Relaxed structures from a DFT study of an O vacancy near the interface of Hf0.5Zr0.5O2/SiO2 on Si(001)

They can include metastable forms and reference structures, such as a clean host or a free molecule. Learned potentials proposed many of the starting structures, and made any amorphous part.

A periodic cell (H4Hf17O129Si122Zr16), relaxed in r2SCAN:
288
Lattice="10.8885 0 0 0 10.8885 0 1.0861 -0.355 38.0228" pbc="T T T"
O 2.823 2.775 0.172
O 8.287 8.161 0.209
Si 4.013 3.889 0.311
Si 9.446 9.302 0.264
Si 1.571 1.765 0.446
Si 1.99 7.085 0.396
Si 4.081 9.431 0.441
Si 7.189 7.002 0.514
Si 7.498 1.835 0.584
Si 9.165 3.624 0.622
Si 2.809 0.096 1.646
Si 0.223 8.189 1.558
Si 8.474 0.062 1.733
Si 5.658 2.821 1.673
Si 3.015 5.507 1.747
Si 8.296 5.43 1.826
Si 5.615 8.235 1.758
Si 0.081 2.811 1.877
Si 4.249 1.431 3.007
Si 9.763 6.85 3.028
Si 1.502 9.582 3.025
Si 1.536 4.212 3.098
Si 7.012 9.624 3.066
Si 9.756 1.35 3.224
Si 6.902 4.155 3.183
Si 4.32 6.859 3.157
Si 5.608 0.084 4.413
Si 2.905 2.797 4.409
Si 2.887 8.249 4.417
Si 8.38 8.226 4.401
Si 0.233 0.007 4.524
Si 8.32 2.767 4.476
Si 0.193 5.55 4.474
Si 5.624 5.525 4.564
Si 1.578 1.438 5.825
Si 6.945 1.431 5.822
Si 4.222 4.148 5.837
Si 9.702 4.161 5.813
Si 1.54 6.915 5.82
Si 7.029 6.902 5.84
Si 4.255 9.61 5.798
Si 9.706 9.566 5.832
Si 2.922 0.089 7.204
Si 8.335 0.074 7.151
Si 5.598 2.8 7.188
Si 11.072 2.8 7.17
Si 2.883 5.545 7.172
Si 8.364 5.525 7.21
Si 11.066 8.234 7.208
Si 5.633 8.263 7.175
Si 9.682 1.443 8.522
Si 1.524 4.2 8.53
Si 6.965 4.158 8.546
Si 4.262 6.887 8.534
Si 6.993 9.633 8.54
Si 4.265 1.46 8.585
Si 9.71 6.895 8.591
Si 1.536 9.61 8.553
Si 5.667 0.111 9.916
Si 11.019 0.07 9.887
Si 8.315 2.789 9.909
Si 2.891 2.872 9.899
Si 5.617 5.53 9.909
Si 11.064 5.524 9.935
Si 2.92 8.258 9.907
Si 8.335 8.285 9.929
Si 1.476 1.493 11.161
Si 4.326 9.623 11.242
Si 4.272 4.194 11.316
Si 9.644 4.176 11.259
Si 1.545 6.905 11.273
Si 6.959 6.918 11.261
Si 9.661 9.653 11.341
Si 6.996 1.441 11.353
Si 2.938 0.196 12.417
Si 10.952 2.748 12.57
Si 8.316 5.583 12.621
Si 11.067 8.274 12.626
Si 5.64 2.826 12.701
Si 2.921 5.593 12.662
Si 5.662 8.273 12.684
Si 8.295 0.078 12.815
Si 1.614 9.746 13.745
Si 1.487 4.12 13.787
Si 4.247 1.399 13.965
Si 6.958 4.263 14.046
Si 9.707 6.921 14.01
Si 4.229 7.006 14.08
Si 9.635 1.491 14.164
Si 6.982 9.552 14.246
Si 2.602 2.588 15.123
Si 10.929 5.301 15.15
Si 0.499 0.304 15.194
Si 3.244 8.877 15.178
Si 5.057 10.488 15.274
Si 8.564 3.243 15.429
Si 5.808 5.848 15.381
Si 8.223 7.906 15.594
O 1.552 1.459 15.696
O 9.806 4.258 15.795
O 7.015 6.844 15.873
H 0.858 5.952 16.201
O 3.089 3.431 16.422
O 11.106 10.268 16.524
O 2.443 8.707 16.62
H 5.284 0.026 16.686
O 5.103 5.353 16.769
O 7.793 2.958 16.853
O 8.91 8.1 17.097
Si 1.272 9.45 17.468
Si 2.601 3.528 17.959
O 1.015 3.913 18
Si 4.218 6.058 17.982
O 10.097 5.935 18.051
O 11.303 8.313 18.231
Si 9.892 7.529 18.274
Si 7.872 3.097 18.466
O 1.987 10.465 18.486
O 2.916 2.094 18.618
O 3.449 4.741 18.626
Si 10.628 4.56 18.744
O 9.41 3.476 18.858
O 7.441 1.671 19.081
O 6.913 4.263 19.087
Si 2.23 0.875 19.42
O 9.319 7.709 19.797
O 0.781 1.475 19.879
O 6.959 10.033 19.88
Si 7.726 0.548 20.221
O 6.184 6.641 20.179
O 9.36 0.364 20.267
O 10.993 4.92 20.275
Si 6.583 5.091 20.452
O 3.094 0.409 20.687
Hf 6.068 8.578 20.892
Si 10.577 1.123 20.991
O 5.382 4.376 21.289
O 7.913 5.05 21.425
Si 9.317 7.898 21.4
O 3.107 3.007 21.615
O 3.122 5.696 21.558
O 7.337 1.093 21.675
O 4.258 8.091 21.8
O 10.108 2.446 21.887
Zr 9.958 4.521 21.856
O 7.725 7.99 21.866
Si 3.911 4.325 21.95
O 1.613 7.862 21.991
O 10.066 9.139 22.011
O 11.333 0.376 22.239
Si 3.005 7.139 22.246
O 9.718 6.612 22.357
Hf 3.14 1.151 22.525
O 5.829 9.892 22.459
Zr 0.826 9.323 23.136
O 4.94 1.578 23.204
O 11.425 4.781 23.22
Zr 7.657 6.367 23.302
O 2.819 10.041 23.296
Hf 6.616 0.663 23.462
O 1.709 2.067 23.63
O 3.848 4.432 23.656
O 6.507 4.783 23.818
Hf 10.568 1.608 23.938
O 3.315 7.09 23.919
O 5.903 7.316 23.91
Zr 4.588 9.009 23.881
O 8.961 4.726 23.994
O 8.506 1.817 24.084
Hf 1.945 3.905 24.421
O 11.549 7.866 24.626
Zr 10.435 6.075 24.724
O 10.826 -0.183 24.756
O 8.671 7.339 24.782
Hf 5.034 5.76 24.921
O 6.135 10.028 24.912
Zr 7.556 3.44 25.02
O 3.625 0.674 25.4
O 11.061 3.008 25.357
O 6.466 1.601 25.49
O 1.345 5.525 25.575
O 5.609 4.005 25.934
O 3.704 8.77 25.854
Hf 2.193 7.352 25.992
O 2.727 3.119 26.105
Zr 4.58 2.221 26.261
O 6.671 6.223 26.327
O 3.771 5.997 26.479
O 8.653 9.672 26.488
O 9.785 5.994 26.63
Hf 8.285 7.501 26.803
Hf 10.539 10.431 26.814
Zr 6.811 10.549 26.761
O 7.981 3.643 26.948
O 1.258 9.079 26.895
Zr 3.058 10.413 26.897
O 1.47 0.747 27.052
O 9.942 1.437 27.131
Hf 0.935 2.666 27.284
O 4.87 0.567 27.563
O 6.529 8.741 27.659
Zr 6.472 4.817 27.861
O 1.92 6.892 28.072
O 9.921 7.869 28.137
O 7.363 1.007 28.229
O 4.998 3.215 28.224
O 10.379 3.894 28.274
Hf 8.87 2.457 28.468
O 2.26 3.734 28.47
Zr 3.272 5.496 28.538
O 7.987 6.079 28.557
Hf 9.927 5.829 28.822
O 5.187 6.265 28.885
O 2.804 9.603 28.935
O 10.602 10.303 28.919
Zr 11.694 8.489 29.038
Zr 5.702 1.621 29.373
O 0.912 1.849 29.483
O 7.27 3.384 29.488
Hf 5.761 8.219 29.475
O 5.458 10.373 29.892
O 3.743 1.403 29.977
O 11.098 6.881 30.188
Hf 2.393 2.894 30.331
O 9.249 1.832 30.365
O 3.006 5.043 30.464
O 7.355 8.087 30.483
Hf 3.568 10.267 30.599
Zr 10.877 0.453 30.674
O 9.533 4.652 30.813
O 4.381 8.354 30.963
O 0.927 9.332 30.967
O 5.823 2.481 31.366
Zr 7.908 3.23 31.495
O 1.979 0.83 31.712
O 1.053 3.684 31.712
Si 10.572 4.489 32.031
Si 7.711 8.365 32.036
O 3.477 3.308 32.213
O 7.077 4.937 32.177
Hf 11.173 7.835 32.227
O 9.181 7.818 32.282
O 9.889 0.083 32.408
O 2.391 7.185 32.362
O 7.484 9.923 32.379
Zr 2.515 5.152 32.567
O 7.797 1.677 32.722
Si 4.83 2.563 32.654
O 11.216 5.794 32.718
O 3.231 9.805 32.779
O 6.507 7.582 32.894
Si 8.404 0.219 33.028
Hf 4.07 7.921 33.049
Si 2.775 0.445 33.102
O 4.289 1.083 33.063
O 9.769 3.575 33.147
O 4.736 5.922 33.071
Si 6.381 5.925 33.216
O 5.442 3.318 33.965
O 11.195 8.7 34.012
O 1.945 0.746 34.424
O 2.429 5.206 34.532
O 7.192 5.81 34.625
O 8.22 0.048 34.651
Si 9.986 3.424 34.808
O 3.414 7.621 34.909
O 11.508 2.862 35.153
O 8.787 2.495 35.327
O 9.259 7.457 35.336
O 3.479 2.54 35.44
O 9.642 4.897 35.373
Si 1.955 1.938 35.539
Si 5.105 2.807 35.494
Si 2.44 6.47 35.548
Si 10.75 8.142 35.453
O 6.191 1.582 35.648
Si 8.496 6.047 35.579
Si 7.801 1.242 35.66
O 11.821 6.993 35.84
O 5.425 3.83 36.725
O 10.793 9.241 36.683
O 1.853 1.276 37.018
O 2.874 5.92 37.017
O 7.882 5.999 37.084
O 8.164 0.807 37.165
H 10.739 3.691 37.315
H 5.812 9.654 37.254
O 4.082 7.944 37.982

A periodic cell (H4Hf17O129Si122Zr16, charge +2), relaxed in r2SCAN:
288
Lattice="10.8885 0 0 0 10.8885 0 1.0861 -0.355 38.0228" pbc="T T T"
O 2.857 2.722 0.133
O 8.323 8.104 0.198
Si 4.036 3.848 0.283
Si 9.466 9.26 0.268
Si 1.596 1.723 0.406
Si 2.013 7.041 0.38
Si 4.112 9.379 0.418
Si 7.212 6.956 0.498
Si 7.519 1.79 0.56
Si 9.191 3.571 0.597
Si 0.249 8.14 1.545
Si 2.832 0.045 1.611
Si 5.681 2.772 1.647
Si 8.488 0.014 1.716
Si 3.036 5.454 1.724
Si 5.64 8.183 1.743
Si 0.108 2.755 1.849
Si 8.32 5.374 1.8
Si 4.277 1.371 2.974
Si 9.793 6.787 3.001
Si 1.537 9.525 3.001
Si 7.039 9.565 3.048
Si 1.566 4.149 3.072
Si 4.35 6.796 3.134
Si 9.789 1.29 3.196
Si 6.933 4.093 3.157
Si 5.634 0.021 4.386
Si 2.937 2.731 4.379
Si 8.354 2.701 4.446
Si 0.222 5.484 4.446
Si 2.919 8.184 4.391
Si 8.411 8.16 4.372
Si 5.655 5.457 4.538
Si 0.263 10.831 4.497
Si 1.614 1.367 5.795
Si 6.984 1.358 5.79
Si 4.26 4.073 5.809
Si 9.738 4.088 5.782
Si 1.573 6.841 5.791
Si 7.066 6.83 5.81
Si 4.29 9.539 5.771
Si 9.741 9.492 5.802
Si 8.368 -0.007 7.119
Si 0.221 2.725 7.138
Si 2.919 5.466 7.139
Si 5.669 8.185 7.143
Si 2.957 0.013 7.173
Si 5.639 2.721 7.156
Si 8.401 5.448 7.176
Si 0.211 8.157 7.178
Si 9.726 1.355 8.483
Si 1.572 4.111 8.499
Si 7.007 4.077 8.511
Si 4.298 6.807 8.5
Si 1.575 9.528 8.519
Si 7.032 9.544 8.511
Si 4.314 1.372 8.55
Si 9.751 6.807 8.558
Si 5.698 0.009 9.89
Si 11.062 -0.016 9.853
Si 8.361 2.698 9.862
Si 2.943 2.778 9.864
Si 5.649 5.443 9.869
Si 11.12 5.442 9.899
Si 2.956 8.174 9.875
Si 8.375 8.19 9.895
Si 1.552 1.38 11.126
Si 9.716 4.067 11.2
Si 1.594 6.823 11.25
Si 6.985 6.825 11.222
Si 4.351 9.525 11.229
Si 7.043 1.344 11.298
Si 4.312 4.108 11.284
Si 9.715 9.548 11.297
Si 2.968 0.079 12.44
Si 11.056 2.658 12.512
Si 8.38 5.481 12.527
Si 5.669 2.707 12.642
Si 2.968 5.508 12.643
Si 11.119 8.186 12.61
Si 8.336 -0.034 12.742
Si 5.678 8.165 12.666
Si 1.542 4.047 13.784
Si 1.669 9.615 13.807
Si 7.041 4.13 13.931
Si 9.727 6.816 13.937
Si 4.296 1.307 13.959
Si 9.766 1.326 14.037
Si 4.243 6.91 14.111
Si 6.999 9.473 14.179
Si 2.662 2.514 15.113
Si 10.939 5.218 15.109
Si 0.581 0.204 15.243
Si 8.708 3.067 15.19
Si 5.926 5.733 15.235
Si 3.289 8.789 15.284
Si 5.11 10.403 15.281
Si 8.231 7.834 15.463
O 1.592 1.415 15.698
O 9.831 4.129 15.752
O 7.052 6.743 15.849
H 0.813 5.878 16.194
O 3.143 3.285 16.493
O 7.981 2.49 16.631
H 5.39 -0.049 16.683
O 5.316 5.058 16.669
O 11.225 10.291 16.662
O 2.525 8.679 16.771
O 8.94 8.119 16.931
Si 1.319 9.395 17.616
Si 2.536 3.368 17.977
O 1.061 4.013 18.015
O 9.998 5.934 18.029
Si 8.265 2.562 18.166
Si 5.032 4.858 18.174
Si 9.792 7.553 18.193
O 11.249 8.254 18.262
O 2.717 1.974 18.721
O 9.464 3.41 18.678
O 3.62 4.43 18.703
Si 10.628 4.622 18.726
O 2.005 10.304 18.77
O 7.248 1.805 19.087
O 6.221 5.05 19.171
Si 2.106 0.781 19.647
O 8.971 7.81 19.587
O 0.594 1.292 19.968
O 6.614 10.235 20.028
O 9.072 0.524 20.305
O 10.903 4.89 20.261
Si 7.447 0.698 20.36
Si 6.475 5.126 20.853
O 2.97 0.615 20.982
Si 10.36 1.123 21.098
O 7.919 4.518 21.133
Si 9.216 8.07 21.176
O 6.385 6.69 21.26
O 5.288 4.182 21.436
Hf 5.977 8.881 21.35
O 10.404 9.035 21.475
O 3.291 5.805 21.657
O 7.065 1.337 21.752
O 4.128 8.285 21.793
O 10.071 2.519 21.92
Zr 9.846 4.562 21.891
O 9.363 6.672 22.032
O 7.87 8.63 22.007
O 1.55 7.731 22.146
O 2.887 3.186 22.23
Si 3.91 4.422 22.238
O 10.865 0.312 22.398
Si 3.026 7.239 22.36
O 5.381 10.358 22.62
Hf 3.214 1.108 22.911
Zr 0.679 9.263 23.126
O 11.388 4.881 23.193
Zr 7.645 6.742 23.33
O 2.566 10.011 23.334
Hf 6.558 0.91 23.66
O 4.936 2.047 23.67
O 1.58 1.841 23.754
O 6.506 5.123 23.755
O 3.858 4.697 23.872
O 8.917 4.916 23.924
O 5.894 7.7 23.931
Hf 10.436 1.575 24.047
O 8.414 2.006 24.046
O 3.366 7.278 24.031
Hf 1.902 3.846 24.243
Zr 4.423 9.276 24.183
O 11.496 7.845 24.684
Zr 10.464 6.035 24.83
O 8.753 7.475 24.825
O 10.659 10.647 24.805
O 6.263 10.161 24.939
Zr 7.535 3.674 25
Hf 5.071 6.012 24.971
O 3.753 0.387 25.123
O 11.021 3.143 25.307
O 1.436 5.502 25.54
O 6.596 1.703 25.641
O 5.634 4.113 25.846
O 2.741 3.032 25.945
Zr 4.619 2.291 26.044
Hf 2.172 7.352 26.038
O 3.739 8.775 26.078
O 6.726 6.304 26.305
O 3.806 6.075 26.526
O 8.646 9.727 26.588
O 9.809 6.016 26.686
Zr 6.816 10.601 26.845
O 1.483 0.807 26.916
O 8.026 3.758 26.906
Hf 8.315 7.589 26.863
O 1.262 9.124 26.918
Hf 10.53 10.459 26.854
Zr 3.024 10.468 26.978
O 9.954 1.5 27.072
Hf 0.946 2.74 27.224
O 4.8 0.691 27.447
O 6.536 8.746 27.647
Zr 6.492 4.879 27.857
O 5.021 3.296 28.11
O 1.905 6.91 28.088
O 9.932 7.914 28.167
O 7.372 1.067 28.261
O 10.411 3.94 28.266
Hf 8.89 2.516 28.445
O 2.315 3.747 28.377
Zr 3.291 5.521 28.533
O 7.992 6.149 28.568
Hf 9.929 5.858 28.873
O 5.21 6.287 28.893
O 10.611 10.352 28.93
O 2.772 9.698 28.952
Zr 11.694 8.522 29.075
Zr 5.681 1.747 29.304
O 0.926 1.879 29.402
O 7.279 3.457 29.437
Hf 5.783 8.239 29.475
O 5.465 10.418 29.77
O 3.756 1.466 29.933
O 11.11 6.904 30.202
O 9.273 1.909 30.332
Hf 2.379 2.931 30.286
O 2.985 5.046 30.431
O 7.378 8.115 30.476
Hf 3.634 10.328 30.595
Zr 10.893 0.504 30.675
O 9.533 4.702 30.798
O 4.401 8.411 30.94
O 11.769 9.361 30.983
O 5.82 2.546 31.305
Zr 7.908 3.265 31.481
O 1.986 0.863 31.663
O 1.04 3.699 31.675
Si 10.571 4.51 32.02
Si 7.715 8.388 32.036
O 3.469 3.327 32.178
O 7.078 4.97 32.15
O 2.399 7.201 32.336
O 9.181 7.837 32.293
Hf 11.171 7.858 32.253
O 7.479 9.951 32.346
O 9.877 0.138 32.375
Si 4.831 2.591 32.607
Zr 2.514 5.166 32.56
O 7.768 1.701 32.678
O 11.222 5.806 32.716
O 3.225 9.826 32.743
O 6.501 7.609 32.88
Si 8.389 0.25 32.998
O 4.3 1.089 32.962
O 4.735 5.943 33.043
Hf 4.063 7.94 33.05
Si 2.776 0.47 33.061
O 9.758 3.586 33.117
Si 6.381 5.949 33.201
O 5.444 3.319 33.928
O 11.2 8.722 34.025
O 1.948 0.766 34.378
O 2.437 5.208 34.512
O 8.221 0.062 34.613
O 7.195 5.824 34.603
Si 9.986 3.428 34.786
O 3.411 7.622 34.895
O 11.512 2.868 35.118
O 8.787 2.498 35.301
O 9.648 4.902 35.343
O 9.263 7.46 35.326
O 3.486 2.543 35.396
Si 1.961 1.946 35.51
Si 5.112 2.805 35.462
Si 2.442 6.464 35.541
Si 10.753 8.141 35.459
Si 7.804 1.242 35.639
O 6.195 1.578 35.61
Si 8.5 6.048 35.562
O 11.823 6.983 35.821
O 5.436 3.817 36.7
O 10.808 9.228 36.692
O 1.869 1.265 36.978
O 2.879 5.892 36.995
O 8.172 0.787 37.133
O 7.889 5.975 37.064
H 5.85 9.596 37.232
H 10.759 3.637 37.288
O 4.114 7.889 37.963

A periodic cell (H4Hf17O129Si122Zr16, charge +1, net moment 1 μB), relaxed in r2SCAN:
288
Lattice="10.8885 0 0 0 10.8885 0 1.0861 -0.355 38.0228" pbc="T T T"
O 2.861 2.722 0.162
O 8.329 8.103 0.22
Si 9.473 9.257 0.247
Si 4.04 3.847 0.272
Si 1.598 1.72 0.4
Si 2.021 7.034 0.353
Si 4.123 9.376 0.406
Si 7.524 1.786 0.542
Si 7.217 6.951 0.487
Si 9.2 3.568 0.585
Si 0.259 8.135 1.538
Si 2.842 0.04 1.608
Si 5.689 2.769 1.646
Si 8.495 0.011 1.71
Si 3.039 5.452 1.722
Si 5.648 8.18 1.742
Si 8.33 5.367 1.796
Si 0.11 2.751 1.851
Si 4.287 1.366 2.966
Si 9.803 6.781 2.988
Si 1.545 9.519 2.991
Si 7.05 9.559 3.038
Si 1.573 4.143 3.063
Si 4.355 6.792 3.125
Si 9.793 1.284 3.191
Si 6.942 4.089 3.151
Si 5.645 0.016 4.385
Si 2.945 2.724 4.379
Si 8.36 2.696 4.45
Si 0.228 5.476 4.445
Si 2.925 8.179 4.394
Si 8.421 8.152 4.371
Si 5.661 5.451 4.535
Si 0.271 10.823 4.494
Si 6.992 1.35 5.787
Si 1.621 1.357 5.788
Si 4.27 4.065 5.803
Si 9.748 4.08 5.779
Si 1.583 6.83 5.785
Si 7.074 6.821 5.803
Si 4.301 9.533 5.765
Si 9.752 9.482 5.797
Si 8.377 -0.016 7.122
Si 0.23 2.714 7.141
Si 2.93 5.456 7.143
Si 5.679 8.177 7.145
Si 2.966 0.005 7.175
Si 5.646 2.711 7.159
Si 8.408 5.438 7.179
Si 0.22 8.145 7.179
Si 9.734 1.344 8.482
Si 1.585 4.098 8.495
Si 7.013 4.068 8.507
Si 4.311 6.797 8.498
Si 1.586 9.515 8.513
Si 7.042 9.534 8.508
Si 4.322 1.361 8.551
Si 9.76 6.796 8.556
Si 5.707 -0.004 9.897
Si 11.072 -0.033 9.854
Si 8.364 2.688 9.865
Si 2.954 2.766 9.873
Si 5.661 5.433 9.879
Si 11.132 5.427 9.898
Si 2.969 8.166 9.878
Si 8.382 8.178 9.899
Si 1.56 1.361 11.122
Si 9.721 4.059 11.191
Si 1.612 6.806 11.242
Si 6.998 6.817 11.227
Si 4.367 9.507 11.235
Si 7.049 1.333 11.299
Si 4.325 4.095 11.29
Si 9.724 9.532 11.297
Si 2.982 0.069 12.45
Si 11.042 2.626 12.502
Si 8.395 5.47 12.538
Si 11.136 8.164 12.607
Si 8.346 -0.047 12.744
Si 5.693 2.708 12.656
Si 2.984 5.502 12.651
Si 5.684 8.141 12.688
Si 1.531 4.029 13.73
Si 1.687 9.585 13.795
Si 7.075 4.125 13.932
Si 9.755 6.801 13.942
Si 4.304 1.308 13.962
Si 9.759 1.313 14.04
Si 4.275 6.87 14.14
Si 7.013 9.462 14.18
Si 2.64 2.523 15.096
Si 10.952 5.172 15.108
Si 0.577 0.169 15.231
Si 8.678 3.013 15.262
Si 5.946 5.672 15.315
Si 3.304 8.764 15.288
Si 5.12 10.398 15.279
Si 8.264 7.83 15.481
O 1.594 1.382 15.616
O 9.848 4.085 15.712
O 7.089 6.741 15.782
H 0.873 5.805 16.171
O 3.059 3.346 16.42
O 7.91 2.45 16.586
O 11.248 10.259 16.64
H 5.409 -0.057 16.675
O 5.404 5.029 16.693
O 2.534 8.673 16.756
O 8.957 8.106 16.942
Si 1.324 9.368 17.623
Si 2.672 3.36 17.997
O 10.075 5.923 17.956
Si 7.68 2.982 18.125
O 1.143 3.996 18.13
Si 5.597 4.38 18.169
Si 9.816 7.505 18.202
O 11.257 8.235 18.256
O 9.203 3.541 18.532
O 2.676 1.856 18.561
O 4.035 4.035 18.631
Si 10.539 4.516 18.654
O 1.987 10.246 18.8
O 7.251 1.737 19.061
O 6.096 5.486 19.255
Si 2.085 0.775 19.598
O 9.007 7.747 19.608
O 0.584 1.301 19.942
O 6.614 10.218 20.002
O 10.771 4.822 20.212
Si 7.464 0.703 20.29
O 9.074 0.431 20.353
Si 6.412 5.274 20.832
O 2.957 0.653 20.943
Si 10.347 1.11 21.062
O 7.858 4.659 21.181
Si 9.232 8.078 21.191
Hf 6 8.923 21.34
O 6.36 6.782 21.445
O 5.305 4.248 21.462
O 10.426 9.047 21.456
O 7.076 1.302 21.725
O 3.277 5.837 21.665
Zr 9.781 4.556 21.847
O 10.033 2.5 21.907
O 4.148 8.329 21.914
O 7.891 8.675 22.007
O 9.394 6.706 22.097
O 2.886 3.216 22.211
Si 3.912 4.451 22.223
O 1.559 7.76 22.15
O 10.913 0.332 22.372
Si 3.027 7.257 22.383
O 5.366 10.391 22.615
Hf 3.203 1.129 22.861
Zr 0.679 9.293 23.107
O 11.346 4.875 23.179
Zr 7.614 6.726 23.319
O 2.559 10.05 23.335
Hf 6.556 0.938 23.615
O 1.583 1.869 23.739
O 4.92 2.062 23.669
O 6.484 5.12 23.807
O 3.845 4.71 23.87
O 8.886 4.928 23.949
Hf 10.427 1.606 23.98
O 8.403 2.038 24.046
O 5.889 7.698 24.039
O 3.339 7.276 24.061
Hf 1.887 3.872 24.209
Zr 4.428 9.271 24.154
O 11.48 7.877 24.679
O 10.633 -0.199 24.789
Zr 10.442 6.066 24.785
O 8.727 7.493 24.831
O 6.262 10.189 24.916
Zr 7.524 3.688 25.016
Hf 5.052 6.016 24.99
O 3.74 0.411 25.142
O 11.006 3.141 25.292
O 1.408 5.522 25.517
O 6.584 1.717 25.64
O 2.72 3.06 25.938
O 5.615 4.118 25.884
Zr 4.595 2.293 26.002
Hf 2.148 7.368 26.02
O 3.715 8.792 26.067
O 6.707 6.308 26.35
O 3.777 6.085 26.545
O 8.637 9.746 26.587
O 9.795 6.029 26.668
Hf 8.301 7.598 26.841
Hf 10.523 10.481 26.822
Zr 6.813 10.63 26.809
O 1.471 0.824 26.926
O 8.006 3.764 26.938
O 1.246 9.142 26.915
Zr 3.023 10.486 26.953
O 9.947 1.513 27.089
Hf 0.927 2.757 27.179
O 4.784 0.728 27.45
O 6.517 8.776 27.637
Zr 6.475 4.893 27.874
O 1.866 6.905 28.085
O 4.979 3.347 28.164
O 9.923 7.924 28.155
O 7.353 1.084 28.26
O 10.401 3.946 28.265
Hf 8.878 2.529 28.441
O 2.279 3.759 28.38
Zr 3.274 5.526 28.515
O 7.992 6.149 28.588
Hf 9.926 5.872 28.836
O 5.185 6.315 28.907
O 2.765 9.691 28.943
O 10.598 10.361 28.924
Zr 11.68 8.535 29.052
Zr 5.66 1.769 29.282
O 0.908 1.882 29.431
O 7.26 3.455 29.457
Hf 5.771 8.262 29.454
O 5.437 10.422 29.769
O 3.739 1.469 29.949
O 11.082 6.924 30.207
O 9.249 1.906 30.344
Hf 2.368 2.936 30.272
O 2.967 5.058 30.435
O 7.364 8.139 30.468
Hf 3.608 10.33 30.581
Zr 10.877 0.507 30.659
O 9.522 4.69 30.806
O 4.396 8.417 30.95
O 0.886 9.369 30.975
O 5.816 2.531 31.318
Zr 7.898 3.257 31.468
O 1.977 0.861 31.68
O 1.038 3.702 31.685
Si 10.564 4.509 32.018
Si 7.701 8.405 32.023
O 3.464 3.335 32.18
O 7.08 4.968 32.159
Hf 11.156 7.858 32.213
O 2.386 7.208 32.333
O 9.166 7.859 32.301
O 9.871 0.132 32.383
O 7.459 9.964 32.352
Zr 2.502 5.171 32.53
Si 4.821 2.593 32.605
O 7.77 1.715 32.714
O 11.209 5.81 32.714
O 3.227 9.831 32.759
O 6.497 7.615 32.877
Si 8.385 0.255 32.995
O 4.288 1.106 33.008
O 4.733 5.947 33.042
Hf 4.059 7.945 33.02
Si 2.77 0.471 33.065
O 9.769 3.584 33.133
Si 6.377 5.957 33.19
O 5.436 3.328 33.932
O 11.208 8.709 34.014
O 1.946 0.764 34.393
O 2.431 5.203 34.502
O 8.222 0.056 34.618
O 7.189 5.835 34.604
Si 9.989 3.428 34.785
O 3.413 7.626 34.893
O 11.512 2.871 35.145
O 8.801 2.495 35.331
O 9.268 7.458 35.341
O 3.486 2.545 35.429
O 9.643 4.897 35.361
Si 10.764 8.131 35.438
Si 1.96 1.947 35.508
Si 5.111 2.807 35.452
Si 8.497 6.048 35.55
Si 2.447 6.462 35.513
Si 7.806 1.242 35.628
O 6.198 1.586 35.623
O 11.832 6.983 35.84
O 5.436 3.817 36.702
O 10.809 9.224 36.682
O 1.868 1.264 36.986
O 2.89 5.887 36.979
O 8.163 0.776 37.133
O 7.886 5.978 37.062
H 5.861 9.594 37.223
H 10.786 3.651 37.29
O 4.126 7.885 37.967
